Relaxed point defects in FeIr7 (Fm-3m)

Each is one defect in a periodic cell, named by the atoms that it adds and removes. Nearby atoms may have rearranged, and its site needn't be the most stable one. Unless it was free, the lattice is the bulk crystal's, which may come from another functional.

Cu in place of one Fe atom (CuFe7Ir56, net moment 4.5 μB), relaxed in r2SCAN:
64
Lattice="-7.667 0 -7.6383 0 -7.667 -7.6383 -15.3341 -15.3341 -15.2765" pbc="T T T"
Ir -22.997 -21.074 -28.632
Ir -21.08 -21.082 -26.729
Ir -19.165 -21.083 -24.824
Ir -21.081 -19.167 -24.824
Ir -17.251 -21.078 -22.913
Fe -19.164 -19.165 -22.913
Ir -21.076 -17.253 -22.913
Ir -17.247 -17.249 -22.913
Ir -17.246 -19.164 -21.003
Ir -19.162 -17.248 -21.003
Ir -15.33 -17.249 -21.007
Ir -21.072 -15.332 -20.994
Ir -17.247 -15.332 -21.007
Fe -15.33 -19.165 -19.094
Ir -17.247 -17.249 -19.097
Ir -13.413 -17.249 -19.097
Fe -19.164 -15.332 -19.094
Ir -15.33 -15.332 -19.09
Ir -17.247 -13.415 -19.097
Ir -13.413 -13.415 -19.097
Ir -15.33 -17.257 -17.195
Ir -11.495 -17.248 -17.185
Ir -17.255 -15.332 -17.195
Ir -13.405 -15.332 -17.195
Ir -15.33 -13.407 -17.195
Ir -11.495 -13.416 -17.185
Ir -17.246 -11.497 -17.185
Ir -13.414 -11.496 -17.185
Ir -15.33 -9.582 -17.182
Cu -15.33 -15.332 -15.275
Ir -11.504 -15.332 -15.275
Ir -13.409 -13.411 -15.275
Ir -9.58 -13.415 -15.275
Ir -15.33 -11.505 -15.275
Fe -11.497 -11.499 -15.275
Ir -13.413 -9.582 -15.275
Ir -9.584 -9.585 -15.275
Ir -11.495 -13.416 -13.365
Ir -7.663 -13.415 -13.369
Ir -13.414 -11.496 -13.365
Ir -9.579 -11.5 -13.365
Ir -11.498 -9.581 -13.365
Ir -7.663 -9.59 -13.355
Ir -13.414 -7.665 -13.369
Ir -9.588 -7.665 -13.355
Ir -11.497 -11.498 -11.456
Fe -7.663 -11.498 -11.456
Ir -9.58 -9.582 -11.453
Ir -5.746 -9.582 -11.453
Fe -11.497 -7.665 -11.456
Ir -7.663 -7.665 -11.461
Ir -9.58 -5.748 -11.453
Ir -3.831 -9.581 -9.547
Ir -9.58 -7.665 -9.543
Ir -5.746 -7.665 -9.543
Ir -7.663 -5.748 -9.543
Ir -9.579 -3.833 -9.547
Fe -7.663 -7.665 -7.637
Ir -3.823 -7.665 -7.637
Ir -5.746 -5.748 -7.637
Ir -7.663 -3.824 -7.637
Ir -3.831 -5.749 -5.727
Ir -5.747 -3.833 -5.727
Ir -3.83 -3.831 -3.818

Cu in place of one Ir atom (CuFe8Ir55, net moment 0.3 μB), relaxed in r2SCAN:
64
Lattice="-7.667 0 -7.6383 0 -7.667 -7.6383 -15.3341 -15.3341 -15.2765" pbc="T T T"
Ir -21.08 -21.082 -26.732
Ir -19.163 -21.084 -24.825
Ir -21.078 -19.165 -24.82
Ir -19.164 -17.251 -24.82
Ir -17.247 -21.082 -22.913
Fe -19.165 -19.164 -22.913
Ir -15.342 -19.178 -22.913
Ir -17.238 -17.252 -22.913
Ir -21.08 -17.249 -22.913
Ir -15.331 -21.08 -21.002
Ir -17.245 -19.166 -21.002
Ir -13.423 -19.163 -20.996
Ir -19.164 -17.252 -21.007
Ir -15.328 -17.258 -20.996
Ir -21.083 -15.332 -21.007
Ir -17.245 -15.33 -21.007
Ir -17.247 -17.248 -19.094
Ir -13.413 -17.249 -19.101
Fe -19.161 -15.33 -19.099
Ir -15.329 -15.333 -19.103
Ir -17.247 -13.415 -19.096
Ir -13.413 -13.415 -19.094
Ir -11.498 -11.497 -19.086
Ir -15.33 -17.246 -17.182
Ir -17.249 -15.331 -17.186
Ir -13.416 -15.332 -17.182
Ir -15.331 -13.413 -17.187
Ir -11.495 -13.413 -17.182
Ir -17.245 -11.499 -17.187
Ir -13.423 -11.496 -17.193
Ir -9.582 -11.501 -17.182
Ir -15.328 -9.591 -17.193
Fe -15.329 -15.333 -15.275
Ir -11.497 -15.332 -15.275
Ir -13.417 -13.406 -15.275
Ir -9.58 -13.415 -15.275
Fe -11.5 -11.495 -15.275
Cu -13.413 -9.582 -15.275
Ir -9.588 -9.579 -15.275
Fe -15.327 -7.668 -15.275
Ir -11.495 -13.413 -13.368
Ir -7.665 -13.417 -13.368
Ir -9.582 -11.5 -13.368
Ir -11.499 -9.572 -13.358
Ir -7.663 -9.579 -13.368
Ir -13.404 -7.667 -13.358
Ir -9.582 -7.664 -13.364
Ir -11.496 -5.75 -13.364
Ir -11.498 -11.497 -11.464
Fe -7.666 -11.501 -11.461
Ir -9.58 -9.581 -11.456
Fe -11.494 -7.662 -11.451
Ir -9.58 -5.748 -11.455
Fe -7.666 -3.834 -11.451
Ir -5.746 -9.582 -11.449
Ir -7.662 -7.666 -11.447
Ir -3.831 -9.572 -9.554
Ir -5.737 -7.667 -9.554
Ir -9.578 -7.663 -9.543
Ir -7.665 -5.75 -9.544
Ir -3.817 -7.652 -7.637
Ir -5.743 -5.757 -7.637
Ir -7.663 -3.831 -7.637
Ir -5.744 -3.831 -5.73

One Fe vacancy (Fe7Ir56, net moment 4.2 μB), relaxed in r2SCAN:
63
Lattice="-7.667 0 -7.6383 0 -7.667 -7.6383 -15.3341 -15.3341 -15.2765" pbc="T T T"
Ir -19.167 -21.085 -24.826
Ir -21.085 -19.167 -24.826
Ir -17.252 -17.252 -22.915
Ir -13.418 -19.169 -21.004
Ir -15.334 -17.25 -21.008
Ir -17.25 -15.334 -21.008
Ir -19.169 -13.418 -21.004
Ir -13.417 -17.251 -19.096
Ir -15.334 -15.334 -19.078
Ir -17.251 -13.417 -19.096
Ir -13.417 -13.417 -19.096
Ir -11.502 -17.25 -17.188
Ir -13.431 -15.334 -17.173
Ir -9.583 -15.334 -17.183
Ir -15.334 -13.431 -17.173
Ir -11.502 -13.418 -17.188
Ir -17.25 -11.502 -17.188
Ir -13.418 -11.502 -17.188
Ir -15.334 -9.583 -17.183
Ir -11.519 -15.334 -15.277
Ir -13.431 -13.431 -15.277
Ir -9.585 -13.416 -15.277
Ir -15.334 -11.519 -15.277
Fe -11.501 -11.501 -15.277
Ir -13.416 -9.585 -15.277
Ir -9.57 -9.57 -15.277
Ir -7.667 -13.418 -13.37
Ir -9.583 -11.5 -13.366
Ir -5.751 -11.5 -13.366
Ir -11.5 -9.583 -13.366
Ir -7.667 -9.57 -13.38
Ir -13.418 -7.667 -13.37
Ir -9.57 -7.667 -13.38
Ir -5.764 -7.667 -13.38
Ir -11.5 -5.751 -13.366
Ir -7.667 -5.764 -13.38
Ir -11.501 -11.501 -11.457
Fe -7.667 -11.501 -11.457
Ir -9.584 -9.584 -11.457
Ir -5.75 -9.584 -11.457
Fe -11.501 -7.667 -11.457
Ir -7.667 -7.667 -11.475
Ir -9.584 -5.75 -11.457
Ir -5.75 -5.75 -11.457
Ir -3.832 -9.583 -9.549
Ir -5.751 -7.667 -9.545
Ir -7.667 -5.751 -9.545
Ir -9.583 -3.832 -9.549
Fe -7.667 -7.667 -7.638
Ir -3.815 -7.667 -7.638
Ir -1.903 -5.764 -7.638
Ir -5.749 -5.749 -7.638
Ir -7.667 -3.815 -7.638
Fe -3.834 -3.834 -7.638
Ir -5.764 -1.903 -7.638
Ir -1.916 -3.835 -5.727
Ir -3.835 -1.916 -5.727
Ir -3.834 -3.834 -3.819
Fe 0 -3.834 -3.819
Ir -1.917 -1.917 -3.819
Fe -3.834 0 -3.819
Ir 0 -1.903 -1.897
Ir -1.903 0 -1.897

One Ir vacancy (Fe8Ir55, net moment 0.2 μB), relaxed in r2SCAN:
63
Lattice="-7.667 0 -7.6383 0 -7.667 -7.6383 -15.3341 -15.3341 -15.2765" pbc="T T T"
Ir -19.165 -17.254 -24.817
Ir -17.225 -17.252 -22.915
Ir -15.335 -21.081 -21.006
Ir -17.247 -19.169 -21.006
Ir -13.433 -19.153 -20.995
Ir -19.165 -17.254 -21.012
Ir -15.319 -17.266 -20.995
Ir -21.088 -15.331 -21.012
Ir -17.246 -15.331 -21.009
Ir -15.337 -13.422 -21.009
Ir -13.417 -17.251 -19.101
Fe -19.163 -15.329 -19.106
Ir -15.333 -15.335 -19.102
Fe -11.496 -15.329 -19.085
Ir -17.251 -13.417 -19.097
Ir -13.417 -13.417 -19.096
Ir -11.501 -11.5 -19.089
Ir -13.42 -15.331 -17.179
Ir -15.335 -13.414 -17.186
Ir -11.498 -13.412 -17.182
Ir -17.247 -11.502 -17.186
Ir -13.433 -11.486 -17.196
Ir -9.589 -11.503 -17.182
Ir -15.319 -9.599 -17.196
Ir -11.499 -15.332 -15.277
Ir -13.418 -13.392 -15.277
Ir -9.584 -13.417 -15.277
Ir -15.327 -11.494 -15.277
Fe -11.543 -11.458 -15.277
Ir -7.669 -11.502 -15.277
Ir -9.609 -9.583 -15.277
Fe -15.292 -7.71 -15.277
Ir -11.507 -7.674 -15.277
Ir -11.498 -13.412 -13.371
Ir -9.589 -11.503 -13.371
Ir -11.515 -9.569 -13.357
Ir -7.67 -9.581 -13.374
Ir -13.402 -7.682 -13.357
Ir -9.588 -7.666 -13.367
Ir -11.5 -5.754 -13.367
Ir -11.501 -11.5 -11.464
Fe -7.672 -11.506 -11.468
Ir -9.584 -9.584 -11.457
Ir -5.75 -9.584 -11.452
Ir -7.666 -7.668 -11.451
Ir -9.584 -5.75 -11.456
Ir -5.75 -5.75 -11.457
Fe -7.672 -3.838 -11.447
Ir -3.848 -9.569 -9.558
Ir -5.735 -7.682 -9.558
Ir -9.579 -7.664 -9.544
Ir -1.921 -7.666 -9.547
Ir -7.67 -5.755 -9.544
Ir -3.833 -5.754 -9.547
Ir -5.747 -3.836 -9.541
Ir -7.67 -1.914 -9.541
Ir -5.749 -5.776 -7.638
Ir -1.917 -5.75 -7.638
Fe -3.834 -3.833 -7.638
Ir -5.75 -1.917 -7.638
Ir -5.747 -3.836 -5.736
Ir -1.917 -1.917 -3.819
Fe 0.001 -0.001 0
